Relaxed structures from a DFT study of an O vacancy near the interface of amorphous Al2O3 on amorphous In3GaZn2O8

They can include metastable forms and reference structures, such as a clean host or a free molecule. Learned potentials proposed many of the starting structures, and made any amorphous part.

A periodic cell (Al52Ga10In30O157Zn20, charge +2), relaxed in r2SCAN:
269
Lattice="11 0 0 0 11 0 0 0 26.1985" pbc="T T T"
O 0.689 10.209 0.097
In 8.652 3.414 0.18
In 2.19 3.194 0.344
O 7.36 9.358 0.357
O 5.472 6.951 0.613
Zn 3.538 0.309 0.744
Zn 6.844 0.189 0.802
O 9.403 5.192 0.906
In 3.398 7.551 0.961
Ga 6.029 5.196 1.086
O 1.246 7.745 1.106
O 5.665 3.318 1.182
In 9.164 8.965 1.293
In 0.301 5.876 1.52
O 3.274 9.609 1.723
O 9.016 2.243 1.791
Zn 10.912 2.196 1.838
O 3.227 1.923 1.944
Zn 1.246 9.747 1.953
O 1.035 3.822 2.287
O 5.794 0.061 2.446
O 9.373 7.371 2.54
Zn 8.616 5.54 2.674
O 3.589 6.497 2.693
O 8.835 10.492 2.65
O 0.811 0.654 2.751
In 5.292 2.069 2.788
O 6.68 5.585 2.772
Ga 2.302 1.491 3.536
In 4.357 9.606 3.522
Zn 8.789 2.679 3.623
Zn 4.109 4.969 3.579
O 0.572 6.374 3.623
O 0.233 9.288 3.645
Ga 10.247 10.894 3.805
O 7.088 1.887 3.966
O 9.468 4.427 4.076
O 6.163 8.803 4.056
O 4.712 3.397 4.246
Zn 2.35 6.976 4.173
Ga 10.224 7.612 4.186
In 7.258 10.64 4.194
O 3.577 0.379 4.328
In 0.66 4.297 4.372
In 6.567 6.813 4.611
O 10.016 1.495 4.652
O 1.782 2.51 4.97
O 2.636 5.219 4.954
O 3.082 8.564 4.976
O 8.599 7.085 5.145
Zn 1.317 9.321 5.327
O 8.995 10.139 5.487
In 6.32 2.801 5.689
O 6.897 4.906 5.699
O 10.946 7.992 5.921
O 6.366 0.391 6.011
Zn 4.302 0.476 6.122
In 8.999 4.916 6.147
O 5.16 6.809 6.178
In 3.081 3.873 6.368
O 0.146 4.728 6.368
In 9.193 1.008 6.541
Zn 1.236 1.475 6.597
O 4.516 2.345 6.659
O 8.153 2.887 6.8
O 1.321 10.533 6.779
In 8.999 8.357 6.923
Zn 0.458 6.463 7.108
In 3.947 8.156 7.075
Zn 5.879 5.417 7.326
O 10.685 1.817 7.619
O 4.319 10.186 7.576
O 9.448 6.349 7.713
O 2.136 2.736 7.834
O 1.886 7.691 7.821
O 7.203 8.656 7.924
In 6.457 10.679 8.032
O 4.186 4.686 8.114
Ga 1.008 9.402 8.178
O 8.382 0.461 8.413
O 10.25 9.07 8.723
In 4.028 2.488 8.769
O 5.975 1.653 8.931
In 7.779 2.742 8.905
O 6.851 4.802 8.931
In 0.394 2.96 9.176
O 4.441 7.926 9.188
Zn 8.682 5.548 9.307
O 9.459 3.792 9.738
Zn 2.316 7.448 9.799
O 1.848 9.582 9.816
In 6.603 8.086 9.875
In 3.987 10.006 9.852
O 3.323 0.968 9.994
In 4.834 5.196 10.089
In 9.291 0.084 10.229
O 6.109 10.121 10.152
Ga 10.194 8.025 10.319
O 10.914 1.288 10.448
O 1.855 3.738 10.426
O 8.537 7.176 10.411
O 0.556 6.863 10.579
Zn 1.571 0.391 10.673
O 4.639 3.227 10.743
Zn 5.955 1.584 10.94
O 7.959 1.658 10.899
O 3.228 6.307 11.081
O 6.04 6.482 11.186
O 9.879 9.488 11.489
Ga 3.014 2.785 11.626
In 9.209 2.957 11.919
In 1.428 5.322 11.87
O 3.74 9.527 11.992
Zn 7.887 6.407 12.172
O 2.131 1.31 12.329
In 4.509 7.479 12.326
O 10.831 4.03 12.451
O 7.96 4.552 12.628
O 5.292 1.238 12.696
O 6.248 8.59 12.7
Zn 5.495 10.353 12.821
O 2.904 4.12 12.88
O 10.005 1.404 13.293
Ga 9.923 8.982 13.289
O 8.711 7.583 13.507
Ga 0.829 1.475 13.582
In 2.451 9.503 13.626
O 0.624 8.403 13.711
O 3.386 7.575 14.008
O 0.912 5.686 14.052
Ga 5.893 2.075 14.194
O 5.677 3.922 14.249
Al 10.942 4.257 14.181
Al 7.513 4.243 14.308
Zn 3.854 4.527 14.389
O 7.706 2.438 14.456
O 1.287 10.977 14.549
In 7.15 8.561 14.583
O 0.899 2.898 14.746
O 6.358 10.511 14.668
O 9.386 9.948 14.803
Al 0.745 7.135 14.948
O 9.438 4.517 15.094
In 9.147 1.107 15.22
O 7.269 5.741 15.367
O 3.061 9.457 15.71
Al 3.634 7.706 15.843
O 5.238 1.628 15.924
O 4.036 5.83 15.895
O 10.205 7.303 15.865
O 5.613 7.745 15.931
Al 8.957 6.03 15.968
O 1.912 6.962 16.23
Al 1.798 10.584 16.237
Al 6.14 0.125 16.278
O 2.984 3.584 16.273
Al 9.754 9.008 16.303
Al 5.751 5.919 16.389
Al 1.202 2.692 16.508
O 8.072 8.507 16.63
O 10.368 2.107 16.723
Al 2.361 5.256 16.66
O 7.819 0.447 16.804
O 2.042 1.194 16.863
Al 4.522 2.931 16.934
O 0.261 9.798 16.925
O 0.615 4.381 17.038
O 5.708 4.248 17.227
Al 9.75 3.656 17.369
O 5.486 9.928 17.39
Al 6.512 8.35 17.475
O 8.874 5.248 17.565
O 8.014 2.961 17.813
O 3.843 7.846 17.831
O 6.59 6.482 17.967
Al 7.239 4.531 18.11
O 2.558 10.337 18.235
Al 7.892 1.308 18.34
Al 4.062 9.498 18.317
O 4.171 2.097 18.432
O 2.516 5.385 18.413
Al 2.514 1.207 18.692
Al 0.798 9.72 18.659
O 1.395 2.644 18.781
Al 2.662 7.057 18.867
Al 1.079 4.454 19.041
O 1.277 8.085 19.119
O 6.441 0.702 19.19
O 10.164 3.588 19.198
O 6.788 8.644 19.239
O 10.111 9.206 19.269
O 9.283 0.992 19.398
Al 10.853 1.945 19.525
O 0.029 5.832 19.526
O 0.745 0.298 19.574
Al 7.184 6.918 19.665
Al 5.022 1.641 19.937
O 7.466 4.817 19.874
Al 10.623 7.548 19.869
Al 9.392 5.136 19.953
O 8.892 6.908 20.006
O 4.503 9.493 20.121
Al 6.348 10.108 20.265
Al 9.444 10.457 20.276
O 3.319 0.988 20.408
O 3.431 6.893 20.447
O 1.857 4.385 20.818
O 5.845 2.956 20.927
O 5.914 6.505 20.857
O 7.93 10.294 21.084
Al 4.784 7.88 21.208
O 0.403 2.018 21.29
Al 6.082 4.761 21.269
O 5.525 0.477 21.432
Al 0.912 0.302 21.459
Al 2.938 5.599 21.521
Al 3.761 10.586 21.486
O 0.096 7.594 21.584
O 2.046 9.946 21.568
O 9.71 4.807 21.71
O 10.373 10.525 21.762
Al 1.378 3.222 22.043
O 6.097 8.862 21.954
O 4.336 4.705 22.171
Al 6.343 1.855 22.262
Al 0.134 5.929 22.392
Al 1.671 8.275 22.351
O 3.613 8.346 22.538
Al 7.509 9.553 22.615
O 1.907 6.449 22.663
O 8.063 2.168 22.756
Al 8.689 3.893 22.834
O 7.134 4.812 22.79
O 2.762 2.544 22.964
O 0.711 4.269 23.23
O 3.917 10.973 23.345
O 8.934 8.902 23.408
Al 10.405 10.016 23.424
O 0.998 0.524 23.508
Al 4.089 3.581 23.529
O 5.518 2.506 23.705
O 6.966 10.929 23.708
O 0.705 8.864 23.834
Al 2.634 1.027 23.858
O 10.293 6.228 23.983
O 5.038 6.415 24.128
Al 4.071 7.832 24.135
Al 8.245 1.117 24.234
Al 6.577 5.686 24.241
Al 5.309 10.724 24.408
O 9.386 3.776 24.456
Al 9.245 7.52 24.485
O 9.749 0.279 24.578
Al 10.919 4.682 24.715
O 7.567 7.059 24.86
O 5.246 9.022 24.883
Al 0.463 0.723 25.336
O 3.957 3.567 25.317
O 2.727 8.014 25.254
O 2.381 1.147 25.575
Al 5.647 2.705 25.608
O 6.707 4.514 25.589
Al 0.942 8.528 25.611
O 7.429 1.804 25.66
O 5.154 0.775 25.849
Al 6.426 8.079 25.818
O 10.117 8.133 25.859
O 1.125 4.968 25.962
O 0.177 2.307 26.079

A periodic cell (Al52Ga10In30O157Zn20), relaxed in r2SCAN:
269
Lattice="11 0 0 0 11 0 0 0 26.1985" pbc="T T T"
O 10.546 4.795 0.029
In 8.56 3.683 0.244
O 0.307 10.052 0.216
O 7.47 9.408 0.307
O 5.549 7.029 0.673
Zn 6.907 0.238 0.757
Zn 3.597 0.425 0.77
In 3.322 4.136 0.974
In 3.42 7.403 1.054
O 1.272 7.709 1.125
In 9.367 9.09 1.068
O 5.678 3.509 1.192
Ga 6.27 5.388 1.284
O 8.093 5.355 1.322
Zn 0.294 2.607 1.484
In 0.067 6.058 1.577
O 9.391 2.444 1.674
O 3.303 9.679 1.692
Zn 1.374 9.756 1.911
O 3.391 2.068 1.974
O 1.062 4.195 2.295
O 5.906 0.154 2.448
O 9.547 7.453 2.41
O 0.942 0.874 2.504
O 8.896 10.54 2.551
In 5.436 2.173 2.783
O 3.836 7.251 3.087
O 6.29 5.801 3.179
Zn 8.403 5.839 3.159
Ga 10.4 0.19 3.386
Ga 2.403 1.566 3.489
Zn 8.967 2.763 3.483
In 4.27 9.451 3.542
O 0.298 9.514 3.627
Zn 4.396 5.317 3.682
O 0.595 6.57 3.735
O 7.245 2.038 3.923
O 9.497 4.513 4.137
O 4.763 3.492 4.248
Ga 10.266 7.848 4.151
In 7.305 10.749 4.151
O 3.493 0.317 4.326
Zn 2.339 7.131 4.34
O 6.114 9.014 4.31
In 0.727 4.471 4.355
O 10.068 1.488 4.595
O 1.812 2.607 4.895
O 2.769 5.323 4.899
In 6.49 7.062 4.891
O 8.616 7.183 4.966
O 2.99 8.716 5.25
Zn 1.256 9.569 5.368
In 6.355 2.907 5.643
O 8.814 10.144 5.62
O 6.958 5.047 5.845
O 10.899 8.175 5.948
Zn 4.347 0.538 6.043
O 6.376 0.555 5.979
In 9.067 4.863 6.21
In 3.143 3.909 6.283
O 0.239 4.85 6.371
O 5.098 6.88 6.399
In 9.215 1.018 6.478
Zn 1.198 1.608 6.513
O 4.547 2.405 6.649
O 8.156 2.91 6.78
In 8.96 8.431 6.92
O 1.174 10.687 6.893
Zn 0.448 6.602 7.064
In 3.88 8.295 7.177
Zn 5.877 5.426 7.425
O 10.624 2.094 7.455
O 4.332 10.331 7.623
O 9.415 6.414 7.677
O 2.155 2.79 7.776
O 1.82 7.776 7.9
O 7.166 8.701 7.96
In 6.47 10.752 7.981
O 4.183 4.696 8.166
Ga 0.954 9.478 8.232
O 8.407 0.523 8.393
In 4.034 2.519 8.736
O 10.199 9.132 8.804
O 5.979 1.683 8.933
In 7.808 2.741 8.883
O 6.865 4.779 9.004
In 0.41 3 9.115
Zn 8.669 5.582 9.287
O 4.38 8.062 9.288
O 9.475 3.831 9.719
Zn 2.311 7.51 9.853
In 6.575 8.159 9.916
O 1.838 9.647 9.854
In 3.989 10.124 9.896
O 3.275 1.075 10.048
In 4.846 5.163 10.137
In 9.269 0.052 10.21
O 6.126 10.206 10.181
O 10.876 1.305 10.345
O 1.859 3.715 10.414
O 8.522 7.197 10.414
Ga 10.184 8.032 10.358
O 0.558 6.891 10.633
Zn 1.506 0.409 10.689
O 4.662 3.209 10.763
Zn 5.982 1.594 10.94
O 7.974 1.651 10.893
O 3.225 6.299 11.088
O 6.032 6.503 11.176
O 9.872 9.497 11.53
Ga 3.016 2.71 11.586
In 9.233 2.951 11.871
In 1.451 5.288 11.858
O 3.737 9.542 12.024
Zn 7.878 6.38 12.149
O 2.095 1.264 12.344
In 4.496 7.489 12.316
O 10.843 4.009 12.431
O 7.943 4.52 12.589
O 5.299 1.224 12.697
O 6.255 8.583 12.681
Zn 5.509 10.345 12.828
O 2.908 4.052 12.857
O 9.998 1.378 13.283
Ga 9.917 8.95 13.31
O 8.7 7.55 13.502
Ga 0.813 1.424 13.608
O 0.62 8.371 13.728
In 2.446 9.476 13.652
O 0.922 5.654 14.034
O 3.388 7.539 14.01
Ga 5.881 2.055 14.204
O 5.671 3.899 14.237
Al 10.952 4.225 14.159
Al 7.517 4.214 14.276
Zn 3.831 4.478 14.382
O 7.693 2.41 14.456
In 7.13 8.505 14.585
O 1.281 10.939 14.589
O 0.913 2.871 14.729
O 6.342 10.453 14.682
O 9.385 9.91 14.821
O 9.427 4.5 15.016
Al 0.742 7.089 14.95
In 9.123 1.064 15.207
O 7.26 5.707 15.34
O 3.046 9.395 15.727
O 5.229 1.573 15.922
O 4.024 5.771 15.899
Al 8.951 5.976 15.941
O 10.195 7.255 15.856
Al 3.621 7.642 15.857
O 5.597 7.686 15.931
O 1.903 6.897 16.232
Al 6.125 0.065 16.297
O 2.984 3.528 16.273
Al 9.745 8.957 16.318
Al 1.794 10.525 16.283
Al 5.746 5.857 16.378
Al 1.201 2.644 16.488
O 8.059 8.454 16.624
O 10.363 2.062 16.673
Al 2.347 5.196 16.688
O 7.813 0.388 16.793
O 2.021 1.148 16.886
Al 4.512 2.87 16.944
O 0.252 9.733 16.948
O 0.621 4.318 17.019
O 5.709 4.183 17.207
Al 9.753 3.582 17.377
O 5.465 9.85 17.391
O 8.863 5.166 17.516
Al 6.506 8.279 17.483
O 8.012 2.886 17.806
O 6.591 6.417 17.949
O 3.827 7.758 17.861
Al 7.239 4.459 18.095
O 2.55 10.266 18.218
Al 7.89 1.236 18.341
Al 4.049 9.415 18.338
O 4.162 2.03 18.431
O 2.516 5.31 18.444
Al 2.497 1.145 18.719
Al 0.792 9.647 18.689
O 1.4 2.595 18.825
Al 2.66 6.977 18.934
Al 1.075 4.388 19.088
O 1.28 8.019 19.144
O 6.434 0.621 19.151
O 10.163 3.506 19.167
O 6.795 8.565 19.236
O 10.105 9.12 19.281
O 9.292 0.908 19.377
O 0.001 5.774 19.43
O 0.754 0.237 19.579
Al 10.852 1.877 19.56
Al 7.174 6.83 19.677
O 7.46 4.758 19.847
Al 5.023 1.561 19.935
Al 9.401 5.051 19.942
Al 10.62 7.46 19.898
O 8.883 6.819 20.037
O 4.487 9.387 20.128
Al 6.336 10.016 20.275
Al 9.427 10.378 20.276
O 3.316 0.904 20.395
O 3.359 6.82 20.544
O 5.859 6.424 20.818
O 5.826 2.87 20.908
O 1.775 4.353 20.916
O 7.915 10.233 21.078
O 0.391 1.944 21.303
Al 6.053 4.669 21.26
Al 4.767 7.799 21.27
O 5.522 0.383 21.371
Al 0.905 0.224 21.506
O 2.035 9.852 21.549
Al 3.752 10.512 21.489
O 9.833 4.585 21.607
Al 2.883 5.539 21.649
O 0.112 7.458 21.605
O 10.362 10.424 21.747
O 6.103 8.803 21.963
Al 1.327 3.139 22.12
Al 6.409 1.716 22.241
O 4.307 4.614 22.189
Al 1.651 8.188 22.383
Al 0.051 5.789 22.522
O 8.076 2.209 22.595
O 3.582 8.289 22.578
O 7.128 4.852 22.718
Al 7.477 9.587 22.661
Al 8.708 3.992 22.842
O 1.838 6.353 22.816
O 2.729 2.431 23
O 3.951 10.929 23.306
O 0.988 0.451 23.428
O 0.684 4.139 23.401
Al 10.345 9.964 23.426
Al 4.108 3.423 23.498
O 8.886 8.877 23.454
O 6.983 0.056 23.635
O 5.543 2.387 23.64
O 9.718 5.93 23.677
Al 2.622 0.885 23.898
O 0.68 8.828 23.854
O 4.974 6.423 24.111
Al 8.434 1.446 24.235
Al 6.511 5.683 24.197
Al 4.082 7.88 24.198
O 9.293 3.219 24.395
Al 9.15 7.363 24.405
Al 5.353 10.802 24.401
O 9.761 0.276 24.554
Al 10.94 3.739 24.91
O 7.471 7.059 24.855
O 5.288 9.077 24.883
Al 0.492 0.565 25.326
O 4.033 3.452 25.263
O 2.731 7.989 25.318
O 6.701 4.391 25.363
Al 5.768 2.753 25.537
O 2.319 0.526 25.554
Al 0.93 8.408 25.61
O 7.479 1.84 25.741
O 5.19 0.831 25.848
O 0.434 2.277 25.751
O 10.168 7.792 25.772
Al 6.465 8.141 25.843

A periodic cell (Al52Ga10In30O157Zn20, charge +2), relaxed in r2SCAN:
269
Lattice="11 0 0 0 11 0 0 0 26.1985" pbc="T T T"
O 10.373 4.85 0.114
O 0.326 10.154 0.146
O 7.51 9.537 0.211
In 8.458 3.782 0.41
Zn 6.941 0.327 0.729
Zn 3.708 0.481 0.741
O 5.605 7.275 0.829
In 3.204 3.782 0.969
In 3.486 7.793 0.986
In 9.395 9.331 1.001
O 1.312 7.817 1.057
Zn 0.299 2.618 1.448
In 10.811 6.37 1.4
O 9.435 2.518 1.733
O 5.081 4.318 1.701
O 3.313 9.839 1.704
Ga 6.208 5.824 1.814
O 7.898 5.112 1.915
Zn 1.359 9.87 1.865
O 1.454 4.141 2.004
O 3.525 1.988 2.07
O 9.501 7.734 2.311
O 5.966 0.507 2.351
O 0.94 0.917 2.487
O 8.922 10.699 2.558
In 5.578 2.509 2.809
O 3.736 7.344 2.949
Ga 10.455 0.164 3.453
Ga 2.424 1.499 3.508
O 0.498 6.479 3.494
Zn 9.111 2.665 3.589
O 6.266 6.256 3.617
In 4.117 9.395 3.625
O 0.362 9.515 3.604
O 7.338 2.111 4.007
Zn 8.085 5.404 3.982
Ga 10.234 7.842 4.043
Zn 2.252 7.06 4.141
In 7.315 10.916 4.101
In 0.878 4.48 4.184
O 6.057 9.256 4.175
Zn 4.668 5.463 4.309
O 4.939 3.54 4.445
O 9.744 4.322 4.368
O 3.215 0.143 4.465
O 10.178 1.373 4.756
O 1.812 2.623 4.826
O 2.822 5.316 4.812
O 8.665 7.211 4.936
In 6.662 7.635 5.228
O 2.916 8.545 5.249
Zn 1.281 9.574 5.388
O 8.749 10.059 5.643
In 6.329 2.732 5.809
O 0.005 8.046 5.81
O 7.346 4.798 5.857
O 6.263 0.484 5.956
Zn 4.253 0.433 6.095
O 5.093 6.66 6.17
Zn 1.088 1.665 6.432
In 2.895 3.95 6.419
O 0.749 4.758 6.354
In 9.455 4.247 6.492
O 4.355 2.305 6.63
In 9.356 0.794 6.662
In 9.155 8.25 6.888
O 0.812 10.719 6.88
O 8.054 2.538 6.952
Zn 0.558 6.516 7.001
In 3.83 8.031 7.107
Zn 6.026 5.271 7.241
O 10.513 2.474 7.301
O 7.127 8.376 7.506
O 4.347 10.076 7.544
O 9.626 6.11 7.617
O 2.071 2.575 7.889
O 1.815 7.748 7.884
In 6.53 10.607 7.886
O 4.211 4.632 8.022
Ga 0.935 9.467 8.234
O 8.47 0.245 8.492
In 4.012 2.374 8.701
O 10.229 8.893 8.703
O 5.968 1.53 8.937
O 6.866 4.763 8.938
In 7.707 2.685 9.002
O 4.451 7.734 9.117
In 0.374 2.911 9.197
Zn 8.737 5.466 9.248
In 6.586 7.855 9.573
O 9.427 3.701 9.807
O 1.897 9.54 9.809
In 4.084 9.873 9.793
Zn 2.161 7.458 9.854
O 6.223 9.873 9.926
O 3.505 0.845 10.031
O 0.016 0.996 9.997
In 4.697 5.22 9.99
O 8.476 7.106 10.306
Ga 10.112 7.979 10.337
In 9.227 0.089 10.414
O 1.784 3.783 10.43
Zn 1.697 0.356 10.623
O 4.562 3.23 10.665
O 0.458 6.836 10.672
Zn 5.776 1.533 10.915
O 7.879 1.635 10.968
O 3.138 6.316 11.062
O 5.974 6.442 11.101
O 9.844 9.429 11.518
Ga 2.965 2.864 11.61
In 1.348 5.322 11.915
In 9.05 2.992 12.03
O 3.768 9.47 11.966
Zn 7.758 6.474 12.137
O 2.071 1.371 12.233
In 4.5 7.413 12.302
O 10.768 3.958 12.478
O 5.29 1.158 12.704
O 7.878 4.622 12.652
O 6.233 8.489 12.756
O 2.901 4.169 12.876
Zn 5.485 10.267 12.88
O 9.988 1.28 13.172
Ga 9.919 8.921 13.317
Ga 0.804 1.423 13.53
O 8.701 7.536 13.498
In 2.464 9.419 13.616
O 0.623 8.356 13.73
O 3.389 7.504 14.002
O 0.849 5.653 14.05
Ga 5.908 2.019 14.182
Al 10.906 4.212 14.205
O 7.742 2.417 14.331
O 5.662 3.859 14.28
Al 7.473 4.246 14.325
Zn 3.839 4.484 14.418
O 1.337 10.948 14.498
In 7.139 8.485 14.619
O 0.881 2.837 14.696
O 6.367 10.456 14.681
O 9.393 9.905 14.818
Al 0.721 7.091 14.972
O 9.398 4.477 15.108
In 9.139 1.051 15.172
O 7.244 5.723 15.388
O 3.048 9.394 15.699
O 5.265 1.582 15.911
O 4.023 5.78 15.922
O 10.181 7.269 15.877
Al 3.619 7.643 15.854
Al 8.934 5.998 15.995
O 5.591 7.698 15.957
O 2.984 3.531 16.238
O 1.899 6.898 16.231
Al 1.797 10.54 16.22
Al 6.142 0.07 16.297
Al 9.742 8.975 16.334
Al 5.731 5.879 16.427
Al 1.188 2.641 16.459
O 10.348 2.067 16.65
O 8.057 8.463 16.641
Al 2.339 5.193 16.683
O 7.832 0.408 16.772
O 2.014 1.153 16.849
Al 4.524 2.883 16.915
O 0.264 9.759 16.912
O 0.616 4.323 16.972
O 5.702 4.2 17.235
Al 9.746 3.609 17.34
O 5.471 9.87 17.396
Al 6.499 8.295 17.497
O 8.866 5.204 17.577
O 8.013 2.921 17.782
O 3.818 7.778 17.849
O 6.583 6.435 17.982
Al 7.231 4.479 18.127
O 2.552 10.295 18.208
Al 7.907 1.269 18.314
Al 4.041 9.435 18.32
O 4.156 2.04 18.394
O 2.504 5.313 18.437
Al 2.499 1.165 18.684
Al 0.799 9.676 18.656
O 1.399 2.608 18.8
Al 2.642 6.991 18.902
O 6.443 0.668 19.127
O 10.176 3.533 19.149
Al 1.065 4.398 19.087
O 1.276 8.049 19.124
O 6.79 8.591 19.245
O 10.103 9.149 19.242
O 9.296 0.943 19.365
O 0.013 5.801 19.426
O 0.747 0.25 19.577
Al 10.857 1.902 19.55
Al 7.183 6.861 19.692
Al 5.018 1.611 19.901
O 7.464 4.784 19.881
Al 9.405 5.085 19.911
Al 10.624 7.492 19.877
O 8.892 6.855 20.032
O 4.489 9.423 20.113
Al 6.343 10.068 20.236
Al 9.446 10.408 20.25
O 3.305 0.953 20.379
O 3.359 6.848 20.505
O 5.873 6.463 20.843
O 5.814 2.921 20.889
O 1.761 4.375 20.924
O 7.926 10.262 21.048
Al 4.77 7.842 21.224
O 5.522 0.424 21.333
O 0.395 1.966 21.302
Al 6.057 4.717 21.29
Al 3.758 10.564 21.444
Al 0.919 0.244 21.484
O 9.811 4.644 21.605
Al 2.869 5.583 21.617
O 0.114 7.494 21.59
O 2.059 9.873 21.552
O 10.369 10.448 21.739
O 6.09 8.849 21.976
Al 1.3 3.174 22.138
Al 6.425 1.745 22.18
O 4.299 4.697 22.21
Al 1.659 8.209 22.36
Al 0.047 5.827 22.5
O 8.078 2.257 22.574
O 3.604 8.24 22.567
Al 7.488 9.625 22.624
Al 8.687 4.032 22.827
O 7.096 4.881 22.808
O 1.831 6.377 22.808
O 2.721 2.492 23.023
O 3.956 10.941 23.272
O 1.022 0.485 23.43
O 0.651 4.178 23.42
Al 10.338 10 23.414
O 5.518 2.462 23.543
Al 4.074 3.505 23.491
O 8.867 8.909 23.48
O 6.984 0.108 23.58
O 9.768 5.965 23.72
O 0.671 8.862 23.826
Al 2.658 0.925 23.884
Al 8.474 1.527 24.217
Al 4.124 7.856 24.17
O 4.965 6.372 24.333
Al 5.375 10.765 24.322
O 9.219 3.296 24.415
Al 6.507 5.626 24.358
Al 9.156 7.392 24.414
O 9.778 0.344 24.525
Al 10.828 3.864 24.914
O 5.324 9.066 24.856
O 7.513 7.006 24.979
Al 0.516 0.682 25.266
Al 5.828 2.641 25.303
O 4.076 3.436 25.308
O 2.761 8.098 25.261
O 6.666 4.272 25.494
O 2.353 0.681 25.569
Al 0.949 8.496 25.563
O 5.206 0.867 25.718
O 7.495 1.857 25.732
O 0.423 2.398 25.709
O 10.19 7.835 25.783
Al 6.526 8.207 25.853
